Relaxed structures from a DFT study of these cases:
- perovskite CaTiO3 with 2 Y for Ca and 2 Al for Ti in 8 formula units; one quasi-random cell, stress-free
- perovskite YAlO3; stress-free

They can include metastable forms, forms that only their symmetry keeps from distorting, and reference structures, such as a clean host or a free molecule. Many lattices were held, and may come from another functional. Learned potentials proposed many of the starting structures, and made any amorphous part.

A crystal, started in the perovskite structure (AlCa3Ti3YO12), loosely relaxed in PBEsol with the lattice free:
{"group": "Pm", "cell": {"a": 7.561, "b": 7.537, "c": 7.569, "beta": 91.31}, "sites": [["Al", "2c", 0.2431, 0.2502, 0.2439], ["Ca", "1a", 0.4597, 0, 0.0203], ["Ca", "1a", 0.4662, 0, 0.5046], ["Ca", "1a", 0.9727, 0, 0.5052], ["Ca", "1b", 0.0257, 0.5, 0.468], ["Ca", "1b", 0.5, 0.5, 0.4616], ["Ca", "1b", 0.5198, 0.5, 0.9843], ["O", "1a", 0.2089, 0, 0.703], ["O", "1a", 0.2751, 0, 0.2636], ["O", "1a", 0.7227, 0, 0.1823], ["O", "1a", 0.8119, 0, 0.7876], ["O", "1b", 0.1995, 0.5, 0.2127], ["O", "1b", 0.2785, 0.5, 0.7959], ["O", "1b", 0.6867, 0.5, 0.7116], ["O", "1b", 0.7667, 0.5, 0.3004], ["O", "2c", 0.1916, 0.2175, 0.9947], ["O", "2c", 0.2822, 0.2849, 0.4933], ["O", "2c", 0.4916, 0.2821, 0.2064], ["O", "2c", 0.4958, 0.204, 0.7886], ["O", "2c", 0.7066, 0.1986, 0.4964], ["O", "2c", 0.7916, 0.3021, 0.9957], ["O", "2c", 0.9935, 0.2109, 0.2803], ["O", "2c", 0.9936, 0.3046, 0.7073], ["Ti", "2c", 0.2487, 0.2494, 0.7383], ["Ti", "2c", 0.7405, 0.2512, 0.2465], ["Ti", "2c", 0.7446, 0.2503, 0.7429], ["Y", "1a", 0.9901, 0, 0.0377], ["Y", "1b", 0.025, 0.5, 0.9686]]}

A crystal, started in the perovskite structure (AlCa3Ti3YO12), loosely relaxed in PBEsol with the lattice free:
{"group": "Pm", "cell": {"a": 7.55, "b": 7.535, "c": 7.582, "beta": 91.15}, "sites": [["Al", "2c", 0.252, 0.2481, 0.7481], ["Ca", "1a", 0.4666, 0, 0.002], ["Ca", "1a", 0.473, 0, 0.5321], ["Ca", "1a", 0.9857, 0, 0.5263], ["Ca", "1b", 0.0335, 0.5, 0.4939], ["Ca", "1b", 0.5129, 0.5, 0.4811], ["Ca", "1b", 0.522, 0.5, 0.9723], ["O", "1a", 0.2255, 0, 0.7146], ["O", "1a", 0.304, 0, 0.2683], ["O", "1a", 0.7198, 0, 0.1819], ["O", "1a", 0.8045, 0, 0.7917], ["O", "1b", 0.1873, 0.5, 0.2182], ["O", "1b", 0.2756, 0.5, 0.791], ["O", "1b", 0.7098, 0.5, 0.7157], ["O", "1b", 0.7847, 0.5, 0.3067], ["O", "2c", 0.0002, 0.1938, 0.2833], ["O", "2c", 0.0027, 0.2905, 0.7119], ["O", "2c", 0.2018, 0.2166, 0.9967], ["O", "2c", 0.2882, 0.2844, 0.4989], ["O", "2c", 0.5005, 0.2982, 0.2078], ["O", "2c", 0.5021, 0.2166, 0.7892], ["O", "2c", 0.7114, 0.2006, 0.4979], ["O", "2c", 0.8027, 0.2985, 0.0006], ["Ti", "2c", 0.2548, 0.251, 0.2531], ["Ti", "2c", 0.7494, 0.2496, 0.7477], ["Ti", "2c", 0.7507, 0.2503, 0.252], ["Y", "1a", 0.9908, 0, 0.0278], ["Y", "1b", 0.0303, 0.5, 0.958]]}

A crystal, started in the perovskite structure (2 Al, 6 Ca, 24 O, 6 Ti and 2 Y atoms), relaxed in PBEsol with the lattice free:
40
Lattice="7.5703 -0.088 -0.003 -0.0879 7.5709 0.0103 -0.0031 0.0103 7.5347" pbc="T T T"
O -0.046 6.045 1.428
O 5.224 7.475 1.446
O 3.743 2.131 1.509
O 1.512 3.741 1.512
Ti 1.777 5.68 1.841
Ti 1.828 1.895 1.869
Ti 5.629 1.852 1.872
Ti 5.538 5.576 1.851
O 7.528 1.364 2.032
O 6.009 3.701 2.143
O 2.204 7.522 2.099
O 3.732 5.252 2.209
O 5.332 1.6 3.728
O 1.996 2.158 3.728
O 1.395 5.455 3.713
O 5.869 6.01 3.719
Ca 0.064 3.549 3.828
Ca 3.876 3.527 3.82
Ca 3.818 7.351 3.782
Ca 0.109 7.503 3.804
O 3.715 5.345 5.246
O 5.891 3.703 5.313
O 7.517 1.474 5.398
O 2.104 7.543 5.352
Al 5.625 1.83 5.599
Al 1.828 1.865 5.608
Ti 1.807 5.646 5.608
Ti 5.581 5.558 5.584
O 3.727 2.085 5.908
O 1.552 3.754 5.891
O 7.496 5.921 5.993
O 5.272 7.511 5.985
Y 7.279 0.133 7.426
Y 3.611 0.255 7.425
Ca 3.511 3.829 7.44
O 1.634 1.447 7.468
O 5.95 2.021 7.476
Ca 7.352 3.858 7.453
O 5.36 5.224 7.496
O 2.309 5.896 7.49

A crystal, started in the perovskite structure (2 Al, 6 Ca, 24 O, 6 Ti and 2 Y atoms), relaxed in r2SCAN+rVV10 with the lattice free:
40
Lattice="7.5749 -0.075 -0.0023 -0.0749 7.5741 0.0101 -0.0024 0.0101 7.5438" pbc="T T T"
O -0.037 6.046 1.436
O 3.75 2.144 1.531
O 1.518 3.746 1.525
O 5.24 7.489 1.46
Ti 1.791 5.678 1.845
Ti 1.836 1.895 1.875
Ti 5.637 1.862 1.876
Ti 5.554 5.589 1.855
O 7.536 1.385 2.027
O 6.018 3.713 2.137
O 2.212 7.53 2.096
O 3.742 5.263 2.207
O 5.361 1.612 3.737
O 1.997 2.149 3.737
O 1.409 5.462 3.718
O 5.884 6.01 3.723
Ca 3.873 3.538 3.825
Ca 0.062 3.555 3.832
Ca 3.827 7.381 3.79
Ca 0.109 7.517 3.81
O 5.892 3.711 5.33
O 3.726 5.363 5.257
O 7.526 1.505 5.418
O 2.103 7.554 5.368
Al 5.633 1.842 5.605
Al 1.834 1.869 5.613
Ti 1.819 5.648 5.612
Ti 5.595 5.569 5.592
O 3.735 2.08 5.894
O 1.571 3.753 5.888
O 7.51 5.924 5.996
O 5.3 7.527 5.977
Y 7.304 0.143 7.43
Y 3.624 0.249 7.428
Ca 3.533 3.824 7.444
O 1.65 1.471 7.474
O 5.938 2.027 7.482
Ca 7.37 3.853 7.457
O 5.367 5.247 7.504
O 2.309 5.898 7.5

A crystal, started in the perovskite structure (2 Al, 6 Ca, 24 O, 6 Ti and 2 Y atoms), relaxed in LDA with the lattice free:
40
Lattice="7.4975 -0.0925 -0.0021 -0.0924 7.5017 0.0094 -0.0022 0.0094 7.4637" pbc="T T T"
O -0.059 5.991 1.413
O 5.162 7.407 1.432
O 3.705 2.121 1.492
O 1.485 3.709 1.491
Ti 5.499 5.521 1.835
Ti 1.77 5.611 1.827
Ti 5.575 1.826 1.855
Ti 1.814 1.871 1.853
O 7.453 1.343 2.021
O 5.952 3.667 2.132
O 2.176 7.455 2.085
O 3.683 5.201 2.198
O 5.273 1.579 3.696
O 1.981 2.146 3.696
O 1.361 5.398 3.679
O 5.81 5.965 3.684
Ca 3.783 7.269 3.742
Ca 0.065 3.5 3.789
Ca 3.851 3.486 3.779
Ca 0.12 7.428 3.763
O 3.672 5.286 5.188
O 7.444 1.451 5.339
O 5.838 3.665 5.257
O 2.082 7.474 5.295
Al 5.57 1.81 5.545
Ti 5.528 5.506 5.532
Al 1.811 1.847 5.554
Ti 1.788 5.588 5.552
O 1.527 3.715 5.843
O 3.691 2.072 5.854
O 7.418 5.862 5.943
O 5.212 7.439 5.928
Y 7.211 0.126 7.358
Y 3.575 0.25 7.355
O 1.616 1.433 7.397
O 5.895 2.004 7.405
Ca 3.468 3.793 7.369
Ca 7.274 3.827 7.383
O 5.295 5.169 7.425
O 2.282 5.839 7.421
